Relaxed structures from a DFT study of Mn on Zr's site in free-standing monolayer 1T-ZrSe2

They can include metastable forms and reference structures, such as a clean host or a free molecule. Learned potentials proposed many of the starting structures, and made any amorphous part.

A slab (MnSe72Zr35, charge -1, net moment 4 μB), relaxed in HSE06:
108
Lattice="22.7534 0 0 -11.3767 19.705 0 0 0 19" pbc="T T F"
Se 17.007 1.101 7.838
Se 20.806 1.124 7.768
Se 18.926 4.426 7.839
Se 9.463 1.081 7.949
Se 13.252 1.085 7.913
Se 3.783 4.349 7.946
Se 0.043 4.384 7.882
Se 7.565 4.366 7.938
Se 11.354 4.381 7.911
Se 15.137 4.397 7.872
Se -1.887 7.673 7.925
Se 1.897 7.661 7.94
Se 5.672 7.661 7.938
Se 9.466 7.672 7.922
Se 13.259 7.682 7.911
Se 17.063 7.686 7.913
Se 3.788 10.95 7.949
Se 7.578 10.962 7.938
Se 11.378 10.97 7.938
Se 15.172 10.969 7.949
Se 5.691 14.232 7.94
Se 9.502 14.254 7.946
Se 3.788 17.503 7.925
Se 7.602 17.476 7.882
Se 1.855 0.993 8.035
Se 5.639 1.047 8.012
Se 0.006 10.949 7.957
Se -3.785 10.962 7.957
Se -1.895 14.231 7.981
Se 1.897 14.226 7.957
Se -5.679 14.252 8
Se 13.29 14.299 8.012
Se -3.806 17.496 8
Se -0.009 17.502 7.957
Se 11.444 17.602 8.036
Se -7.583 17.515 8.071
Zr 19.006 0.047 9.309
Zr 20.84 3.22 9.309
Zr 17.056 3.29 9.396
Mn -0.001 0.001 9.499
Zr 7.565 0.003 9.53
Zr 11.376 0 9.499
Zr 1.841 3.19 9.499
Zr 5.656 3.259 9.507
Zr 9.465 3.284 9.49
Zr 13.265 3.282 9.452
Zr -0.005 6.529 9.493
Zr 3.77 6.53 9.5
Zr -3.78 6.553 9.469
Zr 7.567 6.564 9.482
Zr 11.369 6.573 9.47
Zr 15.167 6.577 9.451
Zr -1.89 9.839 9.509
Zr 1.901 9.836 9.516
Zr -5.688 9.852 9.499
Zr 5.688 9.853 9.5
Zr 9.475 9.868 9.482
Zr 13.265 9.867 9.49
Zr -3.791 13.129 9.547
Zr 0.008 13.133 9.528
Zr 3.809 13.14 9.516
Zr 7.607 13.175 9.499
Zr 11.381 13.177 9.507
Zr 15.157 13.152 9.531
Zr -1.89 16.424 9.547
Zr 1.91 16.422 9.509
Zr 5.719 16.445 9.493
Zr 9.533 16.517 9.5
Zr 3.811 19.703 9.469
Zr -5.681 16.417 9.604
Zr -9.465 16.484 9.692
Zr -7.631 19.658 9.691
Se 18.96 2.19 10.93
Se -0.067 2.103 10.964
Se 11.386 2.203 11.042
Se 15.182 2.209 11
Se -1.914 5.407 10.988
Se 9.479 5.48 11.041
Se 13.271 5.475 11.017
Se 17.055 5.453 11
Se -3.795 8.736 11.05
Se 15.162 8.743 11.042
Se 7.589 8.756 11.05
Se 11.371 8.756 11.041
Se 1.913 18.624 11.05
Se 5.737 18.659 10.988
Se 9.521 18.712 10.965
Se 3.775 2.23 11.117
Se 7.589 2.203 11.074
Se 1.875 5.451 11.053
Se 5.686 5.474 11.059
Se -0.001 8.735 11.061
Se 3.798 8.744 11.061
Se -5.686 12.019 11.085
Se -1.882 12.023 11.088
Se 1.911 12.034 11.076
Se 5.704 12.044 11.061
Se 9.479 12.044 11.059
Se 13.264 12.031 11.074
Se -3.759 15.307 11.127
Se 0.023 15.324 11.088
Se 3.812 15.339 11.061
Se 11.333 15.321 11.117
Se 7.594 15.356 11.053
Se -1.875 18.62 11.085
Se -7.55 15.279 11.161
Se -9.43 18.581 11.232
Se -5.63 18.604 11.162

A slab (MnSe72Zr35, charge -2, net moment 5 μB), relaxed in r2SCAN+rVV10:
108
Lattice="22.7573 0 0 -11.3786 19.7084 0 0 0 19" pbc="T T F"
Se 1.912 1.105 7.922
Se 5.695 1.081 7.917
Se 9.484 1.074 7.922
Se 13.274 1.076 7.924
Se 17.063 1.082 7.92
Se 20.844 1.107 7.923
Se -0.001 4.397 7.939
Se 3.784 4.392 7.919
Se 7.584 4.378 7.892
Se 11.38 4.372 7.891
Se 15.175 4.378 7.896
Se 18.974 4.392 7.922
Se 5.672 7.674 7.922
Se 9.477 7.666 7.889
Se 13.282 7.667 7.891
Se 17.085 7.675 7.926
Se 7.568 10.957 7.92
Se 11.381 10.95 7.891
Se 15.19 10.957 7.924
Se 9.468 14.234 7.915
Se 13.291 14.235 7.917
Se -7.569 17.51 7.935
Se 7.571 17.51 7.934
Se 11.38 17.499 7.918
Se -1.881 7.675 7.965
Se 1.879 7.675 7.963
Se -3.775 10.958 7.966
Se 0 10.954 7.988
Se 3.775 10.958 7.963
Se -5.671 14.24 7.962
Se -1.891 14.23 7.986
Se 1.89 14.231 7.985
Se 5.671 14.242 7.958
Se -3.791 17.498 7.96
Se 0 17.498 7.963
Se 3.791 17.5 7.96
Zr 5.658 3.265 9.447
Zr 11.379 6.569 9.444
Zr 11.378 13.173 9.445
Zr 7.547 -0.001 9.496
Zr 11.379 0 9.499
Zr 15.212 0 9.499
Zr 19.059 0.004 9.494
Zr -1.849 3.204 9.5
Zr 1.848 3.202 9.495
Zr 9.471 3.276 9.454
Zr 13.284 3.275 9.458
Zr 17.095 3.27 9.45
Zr -3.772 6.535 9.501
Zr 3.774 6.533 9.499
Zr 7.572 6.564 9.454
Zr 15.183 6.567 9.458
Zr -1.899 9.841 9.547
Zr 1.9 9.841 9.546
Zr -5.689 9.854 9.502
Zr 5.69 9.854 9.498
Zr 9.479 9.866 9.451
Zr 13.278 9.869 9.455
Zr -3.804 13.143 9.545
Zr 3.807 13.143 9.542
Zr -7.604 13.175 9.499
Zr 7.607 13.174 9.493
Zr -5.719 16.441 9.547
Zr -1.906 16.432 9.544
Zr 1.906 16.432 9.544
Zr 5.719 16.442 9.545
Zr 9.527 16.507 9.491
Zr 13.226 16.504 9.491
Mn -11.38 19.706 9.495
Zr -7.681 19.706 9.494
Zr 0.002 6.535 9.551
Zr 0.001 13.138 9.558
Se 7.586 2.208 11.035
Se 11.378 2.209 11.036
Se 15.172 2.208 11.038
Se 5.706 5.465 11.035
Se 9.486 5.476 11.014
Se 13.27 5.478 11.016
Se 17.051 5.465 11.039
Se 7.604 8.75 11.033
Se 15.154 8.749 11.038
Se 11.377 8.754 11.013
Se 9.498 12.034 11.032
Se 13.258 12.035 11.035
Se 0.002 2.208 11.07
Se 3.807 2.196 11.055
Se 18.952 2.195 11.058
Se -1.911 5.47 11.079
Se 1.912 5.47 11.077
Se -3.811 8.749 11.078
Se 3.813 8.75 11.075
Se 0.001 8.755 11.108
Se -5.707 12.034 11.076
Se -1.903 12.041 11.111
Se 1.904 12.041 11.11
Se 5.708 12.034 11.072
Se -7.597 15.319 11.075
Se -3.796 15.331 11.105
Se 0.001 15.337 11.11
Se 3.798 15.33 11.103
Se 7.598 15.318 11.071
Se 11.379 15.313 11.052
Se -9.465 18.603 11.066
Se -5.686 18.628 11.074
Se -1.897 18.634 11.074
Se 1.896 18.633 11.075
Se 5.686 18.626 11.075
Se 9.466 18.601 11.066

A slab (MnSe72Zr35, charge -2, net moment 5 μB), relaxed in HSE06:
108
Lattice="22.7534 0 0 -11.3767 19.705 0 0 0 19" pbc="T T F"
Se 1.945 1.116 7.927
Se 5.697 1.083 7.94
Se 9.479 1.082 7.931
Se 13.269 1.08 7.923
Se 17.058 1.081 7.926
Se 20.813 1.118 7.923
Se 0.003 4.388 7.936
Se 3.79 4.391 7.931
Se 7.582 4.38 7.911
Se 11.373 4.377 7.902
Se 15.169 4.378 7.895
Se 18.967 4.39 7.919
Se -1.882 7.67 7.939
Se 1.886 7.67 7.947
Se 5.68 7.674 7.932
Se 9.475 7.669 7.911
Se 13.271 7.667 7.901
Se 17.073 7.674 7.915
Se -3.782 10.958 7.942
Se 7.573 10.955 7.942
Se 11.373 10.951 7.916
Se 15.177 10.956 7.927
Se 9.466 14.226 7.947
Se 13.283 14.228 7.944
Se 11.377 17.457 7.934
Se 0.003 10.951 7.955
Se 3.785 10.956 7.955
Se -5.68 14.243 7.961
Se -1.896 14.233 7.963
Se 1.898 14.231 7.965
Se 5.68 14.239 7.967
Se -7.575 17.508 7.957
Se -3.796 17.502 7.963
Se 0 17.501 7.952
Se 3.796 17.498 7.957
Se 7.576 17.506 7.952
Zr 17.092 3.27 9.449
Zr 7.546 0 9.507
Zr 11.377 0 9.493
Zr 15.208 0 9.494
Zr 19.055 0.002 9.507
Zr -1.848 3.203 9.499
Zr 1.849 3.201 9.504
Zr 5.66 3.268 9.466
Zr 9.471 3.277 9.465
Zr 13.282 3.276 9.455
Zr -3.772 6.535 9.482
Zr 0 6.537 9.527
Zr 3.772 6.534 9.496
Zr 7.572 6.565 9.47
Zr 11.377 6.569 9.459
Zr 15.181 6.566 9.451
Zr -1.899 9.84 9.511
Zr 1.898 9.84 9.519
Zr -5.688 9.853 9.485
Zr 5.688 9.853 9.504
Zr 9.477 9.864 9.475
Zr 13.275 9.866 9.465
Zr -3.804 13.14 9.523
Zr 0 13.136 9.521
Zr 3.804 13.14 9.532
Zr -7.604 13.171 9.506
Zr 7.604 13.17 9.516
Zr 11.375 13.168 9.476
Zr -1.905 16.429 9.528
Zr 1.904 16.429 9.526
Zr 5.713 16.437 9.549
Zr 9.526 16.503 9.52
Zr 13.225 16.5 9.519
Mn -11.375 19.703 9.517
Zr -7.678 19.702 9.518
Zr -5.715 16.435 9.552
Se 7.588 2.207 11.046
Se 11.38 2.205 11.034
Se 15.168 2.207 11.032
Se 5.699 5.47 11.044
Se 9.485 5.475 11.025
Se 13.274 5.475 11.015
Se 17.053 5.47 11.027
Se 7.595 8.75 11.047
Se 15.161 8.748 11.03
Se -3.803 8.755 11.05
Se 11.38 8.752 11.028
Se 13.264 12.028 11.049
Se -0.002 2.25 11.091
Se 3.804 2.201 11.069
Se 18.946 2.203 11.058
Se -1.913 5.485 11.059
Se 1.907 5.484 11.066
Se -0.003 8.76 11.075
Se 3.799 8.755 11.064
Se -5.692 12.028 11.062
Se -1.897 12.037 11.075
Se 1.893 12.038 11.081
Se 5.691 12.031 11.075
Se 9.492 12.031 11.057
Se -7.583 15.306 11.084
Se -3.785 15.32 11.091
Se 0.001 15.325 11.082
Se 3.786 15.325 11.092
Se 7.583 15.312 11.086
Se 11.376 15.31 11.08
Se -9.432 18.582 11.105
Se -5.673 18.62 11.083
Se -1.888 18.622 11.067
Se 1.892 18.623 11.062
Se 5.672 18.624 11.074
Se 9.43 18.586 11.1

A slab (MnSe72Zr35, net moment 3 μB), relaxed in HSE06:
108
Lattice="22.7534 0 0 -11.3767 19.705 0 0 0 19" pbc="T T F"
Se 17.004 1.105 7.837
Se 20.804 1.125 7.767
Se 18.922 4.426 7.837
Se 13.25 1.089 7.914
Se 3.784 4.349 7.947
Se 0.043 4.383 7.879
Se 7.563 4.366 7.941
Se 11.351 4.382 7.915
Se 15.132 4.4 7.875
Se -1.889 7.673 7.921
Se 1.898 7.661 7.937
Se 5.673 7.661 7.938
Se 9.465 7.672 7.925
Se 13.257 7.683 7.915
Se 17.059 7.686 7.914
Se 3.788 10.949 7.947
Se 7.578 10.961 7.937
Se 11.377 10.972 7.941
Se 5.691 14.231 7.936
Se 9.502 14.254 7.946
Se 3.787 17.505 7.921
Se 7.603 17.477 7.878
Se 1.855 0.992 8.036
Se 5.639 1.048 8.013
Se 9.462 1.083 7.951
Se 0.005 10.949 7.953
Se -3.787 10.961 7.954
Se 15.17 10.97 7.951
Se -1.896 14.232 7.976
Se 1.897 14.226 7.953
Se -5.681 14.252 7.998
Se 13.289 14.298 8.014
Se -3.807 17.499 7.998
Se -0.01 17.505 7.954
Se 11.445 17.602 8.037
Se -7.583 17.515 8.069
Zr 19.004 0.047 9.308
Zr 20.839 3.222 9.308
Zr 17.055 3.291 9.397
Mn 0 0 9.499
Zr 7.566 0.002 9.533
Zr 11.377 0 9.501
Zr 15.187 -0.001 9.468
Zr 1.842 3.192 9.499
Zr 5.657 3.259 9.514
Zr 9.465 3.283 9.495
Zr 13.264 3.282 9.457
Zr -0.006 6.529 9.488
Zr 3.771 6.531 9.501
Zr -3.781 6.553 9.467
Zr 7.568 6.564 9.486
Zr 11.369 6.573 9.476
Zr 15.166 6.577 9.457
Zr -1.89 9.839 9.506
Zr 1.901 9.836 9.515
Zr -5.688 9.852 9.501
Zr 5.688 9.853 9.501
Zr 9.476 9.868 9.485
Zr 13.266 9.867 9.494
Zr -3.79 13.129 9.544
Zr 0.008 13.132 9.524
Zr 3.809 13.14 9.514
Zr -7.595 13.152 9.533
Zr 7.606 13.174 9.499
Zr 11.382 13.176 9.513
Zr -1.889 16.423 9.545
Zr 1.911 16.422 9.506
Zr 5.718 16.445 9.487
Zr 9.532 16.514 9.499
Zr -5.68 16.416 9.604
Zr -9.463 16.481 9.693
Zr -7.628 19.658 9.692
Se 18.961 2.19 10.931
Se -0.068 2.103 10.964
Se 11.386 2.201 11.047
Se 15.184 2.206 11.003
Se -1.912 5.407 10.987
Se 9.48 5.479 11.048
Se 13.273 5.474 11.025
Se 17.058 5.453 11.003
Se 15.164 8.744 11.047
Se 11.371 8.756 11.047
Se 5.738 18.657 10.987
Se 9.521 18.712 10.963
Se 3.774 2.228 11.12
Se 7.59 2.2 11.08
Se 1.875 5.45 11.053
Se 5.686 5.474 11.064
Se -3.793 8.735 11.05
Se 0 8.733 11.06
Se 3.799 8.743 11.063
Se 7.589 8.755 11.054
Se -5.682 12.019 11.087
Se -1.88 12.022 11.086
Se 1.912 12.033 11.075
Se 5.704 12.044 11.062
Se 9.479 12.044 11.063
Se 13.266 12.032 11.079
Se -3.755 15.305 11.126
Se 0.026 15.322 11.086
Se 3.814 15.339 11.059
Se 11.333 15.322 11.12
Se 7.594 15.356 11.052
Se -1.874 18.617 11.087
Se 1.915 18.622 11.05
Se -7.545 15.279 11.164
Se -9.428 18.58 11.233
Se -5.628 18.6 11.164

A slab (MnSe72Zr35, charge -1, net moment 6 μB), relaxed in HSE06:
108
Lattice="22.7534 0 0 -11.3767 19.705 0 0 0 19" pbc="T T F"
Se 1.943 1.118 7.92
Se 5.698 1.084 7.932
Se 9.482 1.082 7.93
Se 13.268 1.083 7.929
Se 17.052 1.086 7.929
Se 20.808 1.123 7.919
Se -0.001 4.391 7.938
Se 3.788 4.392 7.93
Se 7.582 4.379 7.91
Se 11.373 4.376 7.908
Se 15.164 4.38 7.907
Se 18.961 4.393 7.927
Se 5.678 7.672 7.931
Se 9.475 7.666 7.909
Se 13.272 7.667 7.907
Se 17.071 7.673 7.927
Se 11.374 10.949 7.912
Se 7.572 10.952 7.932
Se 15.179 10.952 7.93
Se 9.467 14.229 7.935
Se 13.286 14.228 7.935
Se -7.571 17.507 7.944
Se 7.575 17.509 7.942
Se 11.378 17.462 7.924
Se -1.885 7.67 7.951
Se 1.884 7.67 7.952
Se -3.781 10.955 7.952
Se 0.001 10.951 7.965
Se 3.782 10.955 7.953
Se -5.676 14.238 7.956
Se -1.893 14.231 7.967
Se 1.895 14.231 7.967
Se 5.677 14.24 7.956
Se -3.791 17.501 7.956
Se 0 17.503 7.954
Se 3.793 17.502 7.955
Mn 0.003 -0.001 9.503
Zr 7.548 -0.001 9.501
Zr 11.377 0 9.499
Zr 15.207 0.001 9.5
Zr 19.053 0.002 9.504
Zr -1.85 3.204 9.503
Zr 1.848 3.201 9.502
Zr 5.66 3.267 9.465
Zr 9.471 3.276 9.468
Zr 13.281 3.276 9.467
Zr 17.09 3.271 9.461
Zr -3.773 6.535 9.496
Zr 0.001 6.536 9.535
Zr 3.773 6.534 9.499
Zr 7.572 6.564 9.469
Zr 11.377 6.569 9.464
Zr 15.18 6.566 9.465
Zr -1.898 9.84 9.525
Zr 1.9 9.84 9.527
Zr -5.688 9.852 9.496
Zr 5.689 9.852 9.5
Zr 9.478 9.864 9.47
Zr 13.276 9.866 9.469
Zr -3.802 13.139 9.528
Zr 0.002 13.136 9.53
Zr 3.805 13.14 9.529
Zr -7.602 13.17 9.502
Zr 7.605 13.17 9.503
Zr 11.377 13.169 9.468
Zr -5.713 16.435 9.541
Zr -1.904 16.428 9.529
Zr 1.905 16.43 9.529
Zr 5.715 16.437 9.539
Zr -9.526 16.5 9.507
Zr 9.526 16.504 9.511
Zr -7.676 19.703 9.507
Se 7.588 2.203 11.045
Se 11.378 2.203 11.043
Se 15.166 2.205 11.043
Se 5.702 5.467 11.045
Se 9.485 5.474 11.029
Se 13.271 5.476 11.027
Se 17.052 5.47 11.041
Se 7.597 8.75 11.045
Se 11.379 8.753 11.03
Se 15.16 8.75 11.042
Se 9.494 12.032 11.048
Se 13.265 12.031 11.047
Se 0 2.245 11.087
Se 3.806 2.197 11.066
Se 18.946 2.2 11.063
Se -1.91 5.482 11.069
Se 1.911 5.48 11.07
Se -3.802 8.755 11.065
Se 0.002 8.759 11.086
Se 3.805 8.754 11.067
Se -5.692 12.03 11.068
Se -1.894 12.038 11.087
Se 1.901 12.039 11.087
Se 5.698 12.032 11.069
Se -7.58 15.308 11.076
Se -3.784 15.322 11.09
Se 0.004 15.327 11.088
Se 3.793 15.325 11.089
Se 7.587 15.311 11.075
Se 11.38 15.31 11.07
Se -9.428 18.581 11.093
Se -5.671 18.617 11.074
Se -1.889 18.621 11.069
Se 1.894 18.622 11.067
Se 5.676 18.621 11.072
Se 9.434 18.586 11.09

A slab (MnSe72Zr35, charge -1, net moment 4 μB), relaxed in HSE06:
108
Lattice="22.7534 0 0 -11.3767 19.705 0 0 0 19" pbc="T T F"
Se 17.005 1.101 7.822
Se 20.808 1.123 7.755
Se 18.926 4.428 7.824
Se 13.245 1.088 7.908
Se 0.049 4.382 7.875
Se 11.348 4.384 7.919
Se 15.13 4.401 7.866
Se -1.886 7.674 7.915
Se 1.902 7.658 7.935
Se 5.676 7.657 7.943
Se 9.465 7.67 7.934
Se 13.254 7.684 7.918
Se 17.059 7.69 7.909
Se 0.005 10.949 7.948
Se 3.791 10.946 7.942
Se 7.582 10.958 7.939
Se 11.378 10.97 7.947
Se 1.896 14.225 7.946
Se 5.694 14.228 7.929
Se 9.507 14.252 7.945
Se 3.787 17.502 7.91
Se 7.607 17.473 7.869
Se 1.863 0.989 8.041
Se 5.639 1.045 8.027
Se 9.458 1.084 7.959
Se 3.788 4.346 7.952
Se 7.565 4.366 7.952
Se -3.788 10.966 7.956
Se 15.169 10.972 7.956
Se -1.9 14.233 7.981
Se -5.681 14.257 8.01
Se 13.292 14.3 8.022
Se -3.81 17.499 8.011
Se -0.015 17.504 7.954
Se 11.452 17.605 8.042
Se -7.582 17.515 8.087
Zr 19.004 0.045 9.293
Zr 20.84 3.217 9.292
Zr 17.056 3.29 9.38
Zr 15.168 6.578 9.449
Mn 0.001 -0.001 9.501
Zr 7.567 0.002 9.545
Zr 11.377 0 9.5
Zr 1.843 3.186 9.499
Zr 5.658 3.261 9.521
Zr 9.466 3.284 9.504
Zr 13.265 3.282 9.451
Zr -0.006 6.526 9.483
Zr 3.769 6.53 9.503
Zr -3.779 6.552 9.458
Zr 7.567 6.566 9.495
Zr 11.369 6.573 9.482
Zr -1.889 9.838 9.501
Zr 1.9 9.835 9.508
Zr -5.688 9.852 9.5
Zr 5.688 9.852 9.499
Zr 9.476 9.87 9.492
Zr 13.266 9.867 9.499
Zr 0.008 13.132 9.52
Zr 3.809 13.139 9.505
Zr 7.608 13.175 9.495
Zr 11.383 13.179 9.514
Zr 15.156 13.152 9.541
Zr 1.911 16.421 9.496
Zr 5.719 16.443 9.477
Zr 9.534 16.518 9.497
Zr 3.81 19.703 9.454
Zr -3.791 13.127 9.552
Zr -5.68 16.415 9.62
Zr -1.889 16.423 9.55
Zr -9.463 16.488 9.707
Zr -7.626 19.659 9.706
Se 18.959 2.19 10.913
Se -0.074 2.102 10.957
Se 11.391 2.201 11.046
Se 15.187 2.206 10.989
Se -1.914 5.407 10.977
Se 17.058 5.449 10.99
Se 13.277 5.472 11.021
Se -3.792 8.733 11.043
Se 15.165 8.74 11.045
Se 3.814 15.34 11.048
Se 7.589 15.359 11.045
Se 1.919 18.622 11.041
Se 5.737 18.659 10.971
Se 9.513 18.714 10.957
Se 3.769 2.233 11.128
Se 7.59 2.203 11.089
Se 1.87 5.452 11.051
Se 5.682 5.476 11.069
Se 9.48 5.48 11.055
Se -0.001 8.734 11.052
Se 3.795 8.746 11.059
Se 7.585 8.759 11.058
Se 11.371 8.757 11.052
Se -5.683 12.016 11.091
Se -1.878 12.02 11.083
Se 1.912 12.034 11.066
Se 5.701 12.048 11.056
Se 9.475 12.048 11.063
Se 13.262 12.032 11.084
Se -3.754 15.305 11.135
Se 0.029 15.322 11.082
Se 11.327 15.323 11.123
Se -1.869 18.618 11.092
Se -7.549 15.277 11.176
Se -9.432 18.582 11.245
Se -5.629 18.605 11.178

A slab (MnSe72Zr35, charge -2, net moment 5 μB), relaxed in HSE06:
108
Lattice="22.7534 0 0 -11.3767 19.705 0 0 0 19" pbc="T T F"
Se 1.942 1.123 7.91
Se 5.701 1.085 7.925
Se 9.486 1.082 7.931
Se 13.271 1.082 7.936
Se 17.054 1.084 7.938
Se 20.807 1.123 7.918
Se -0.001 4.395 7.942
Se 3.789 4.395 7.926
Se 7.587 4.38 7.906
Se 11.379 4.375 7.91
Se 15.17 4.378 7.915
Se 18.964 4.394 7.937
Se 5.679 7.673 7.929
Se 9.479 7.665 7.907
Se 13.277 7.663 7.91
Se 17.075 7.671 7.935
Se 11.377 10.945 7.907
Se 15.183 10.949 7.931
Se 7.571 10.951 7.93
Se 9.465 14.226 7.928
Se 13.287 14.226 7.926
Se -7.573 17.509 7.935
Se 7.57 17.508 7.944
Se 11.374 17.461 7.912
Se -1.885 7.671 7.961
Se 1.882 7.672 7.958
Se -3.78 10.954 7.958
Se -0.001 10.95 7.974
Se 3.779 10.955 7.958
Se -5.674 14.238 7.955
Se -1.893 14.23 7.973
Se 1.893 14.231 7.975
Se 5.674 14.239 7.96
Se -3.79 17.5 7.955
Se 0.001 17.501 7.96
Se 3.791 17.502 7.963
Mn 0.002 0 9.498
Zr 3.698 -0.001 9.495
Zr 7.546 0.001 9.496
Zr 11.377 0 9.502
Zr 15.208 -0.001 9.507
Zr 19.055 0.001 9.506
Zr -1.85 3.202 9.504
Zr 1.848 3.2 9.499
Zr 5.66 3.269 9.454
Zr 9.471 3.276 9.466
Zr 13.281 3.274 9.473
Zr 17.09 3.27 9.468
Zr -3.771 6.535 9.506
Zr 0.002 6.535 9.542
Zr 3.773 6.535 9.498
Zr 7.573 6.565 9.465
Zr 11.377 6.568 9.463
Zr 15.181 6.566 9.472
Zr -1.899 9.84 9.535
Zr 1.899 9.84 9.533
Zr -5.688 9.852 9.501
Zr 5.688 9.853 9.498
Zr 9.478 9.864 9.466
Zr 13.275 9.865 9.466
Zr -3.805 13.14 9.531
Zr -0.001 13.137 9.538
Zr 3.804 13.14 9.534
Zr -7.605 13.17 9.497
Zr 7.604 13.17 9.5
Zr 11.375 13.169 9.457
Zr -5.715 16.436 9.535
Zr -1.905 16.43 9.532
Zr 1.905 16.429 9.536
Zr 5.717 16.435 9.544
Zr -9.528 16.503 9.496
Zr 9.528 16.505 9.5
Se 7.584 2.205 11.039
Se 11.375 2.204 11.044
Se 15.167 2.205 11.049
Se 5.703 5.466 11.039
Se 9.483 5.475 11.026
Se 13.268 5.476 11.03
Se 17.051 5.468 11.048
Se 7.597 8.75 11.04
Se 11.377 8.755 11.026
Se 15.156 8.752 11.044
Se 9.494 12.033 11.04
Se 13.26 12.034 11.04
Se 0.003 2.243 11.086
Se 3.807 2.198 11.056
Se 18.95 2.196 11.067
Se -1.909 5.479 11.075
Se 1.912 5.478 11.07
Se -3.806 8.756 11.071
Se 0 8.76 11.092
Se 3.806 8.754 11.067
Se -5.699 12.034 11.067
Se -1.9 12.041 11.092
Se 1.899 12.04 11.092
Se 5.698 12.032 11.068
Se -7.588 15.312 11.065
Se -3.793 15.327 11.089
Se -0.002 15.329 11.093
Se 3.791 15.324 11.094
Se 7.588 15.309 11.072
Se 11.377 15.31 11.058
Se -9.432 18.582 11.082
Se -5.678 18.621 11.065
Se -1.895 18.623 11.068
Se 1.891 18.623 11.072
Se 5.677 18.619 11.077
Se 9.436 18.582 11.087

A slab (MnSe72Zr35, net moment 3 μB), relaxed in rev-vdW-DF2:
108
Lattice="22.6628 0 0 -11.3314 19.6266 0 0 0 19" pbc="T T F"
Se 5.636 1.079 7.91
Se 9.434 1.08 7.916
Se 13.228 1.081 7.916
Se 17.026 1.078 7.911
Se 3.752 4.342 7.91
Se 18.911 4.342 7.91
Se 0 4.356 7.918
Se 7.548 4.357 7.906
Se 11.332 4.357 7.906
Se 15.116 4.357 7.907
Se -1.882 7.627 7.929
Se 1.882 7.627 7.928
Se 5.653 7.63 7.915
Se 9.44 7.635 7.906
Se 13.223 7.634 7.906
Se 17.009 7.63 7.916
Se -3.772 10.906 7.928
Se 0 10.903 7.932
Se 3.773 10.906 7.928
Se 7.551 10.916 7.916
Se 11.332 10.911 7.907
Se 15.112 10.916 7.916
Se -5.668 14.183 7.929
Se -1.889 14.175 7.932
Se 1.889 14.175 7.933
Se 5.667 14.184 7.929
Se 9.448 14.207 7.911
Se 13.215 14.206 7.911
Se -7.558 17.448 7.919
Se -3.785 17.443 7.929
Se 0.001 17.44 7.929
Se 3.786 17.443 7.93
Se 7.559 17.448 7.919
Se 1.756 1.013 7.981
Se 20.906 1.014 7.981
Se 11.331 17.599 7.983
Mn 0 0 9.498
Zr 3.738 -0.001 9.499
Zr 7.541 0 9.5
Zr 11.332 0 9.5
Zr 15.124 0 9.501
Zr 18.925 0.001 9.499
Zr -1.869 3.236 9.499
Zr 1.867 3.237 9.498
Zr 5.649 3.261 9.484
Zr 9.437 3.27 9.486
Zr 13.224 3.269 9.487
Zr 17.011 3.264 9.484
Zr -3.769 6.529 9.499
Zr 0 6.525 9.514
Zr 3.771 6.529 9.499
Zr 7.55 6.538 9.486
Zr 11.332 6.542 9.483
Zr 15.112 6.54 9.487
Zr -5.665 9.812 9.499
Zr -1.888 9.809 9.513
Zr 1.888 9.808 9.513
Zr 5.665 9.813 9.5
Zr 9.444 9.817 9.487
Zr 13.218 9.82 9.487
Zr -7.56 13.096 9.501
Zr -3.78 13.088 9.514
Zr 0.001 13.084 9.517
Zr 3.782 13.088 9.514
Zr 7.562 13.097 9.499
Zr 11.331 13.102 9.485
Zr -9.463 16.387 9.5
Zr -5.682 16.365 9.514
Zr -1.894 16.356 9.514
Zr 1.893 16.357 9.514
Zr 5.68 16.364 9.515
Zr 9.461 16.391 9.501
Se 0.001 2.028 11.016
Se -9.577 18.614 11.015
Se 9.576 18.614 11.016
Se 3.773 2.178 11.079
Se 7.546 2.184 11.07
Se 11.332 2.186 11.072
Se 15.118 2.184 11.071
Se 18.891 2.178 11.08
Se -1.884 5.421 11.088
Se 1.884 5.419 11.088
Se 5.664 5.443 11.07
Se 16.999 5.443 11.07
Se 9.442 5.451 11.067
Se 13.22 5.452 11.068
Se -3.781 8.711 11.084
Se 0.001 8.715 11.092
Se 3.781 8.71 11.083
Se 7.559 8.72 11.071
Se 11.332 8.724 11.068
Se 15.105 8.72 11.072
Se -5.678 11.997 11.084
Se -1.892 11.992 11.094
Se 1.892 11.992 11.094
Se 5.678 11.997 11.084
Se 9.449 12 11.071
Se 13.213 11.999 11.071
Se -7.579 15.285 11.089
Se -3.784 15.269 11.093
Se 0 15.269 11.094
Se 3.785 15.269 11.093
Se 7.579 15.285 11.089
Se 11.332 15.27 11.081
Se -5.696 18.547 11.088
Se -1.898 18.546 11.084
Se 1.897 18.545 11.084
Se 5.696 18.548 11.089
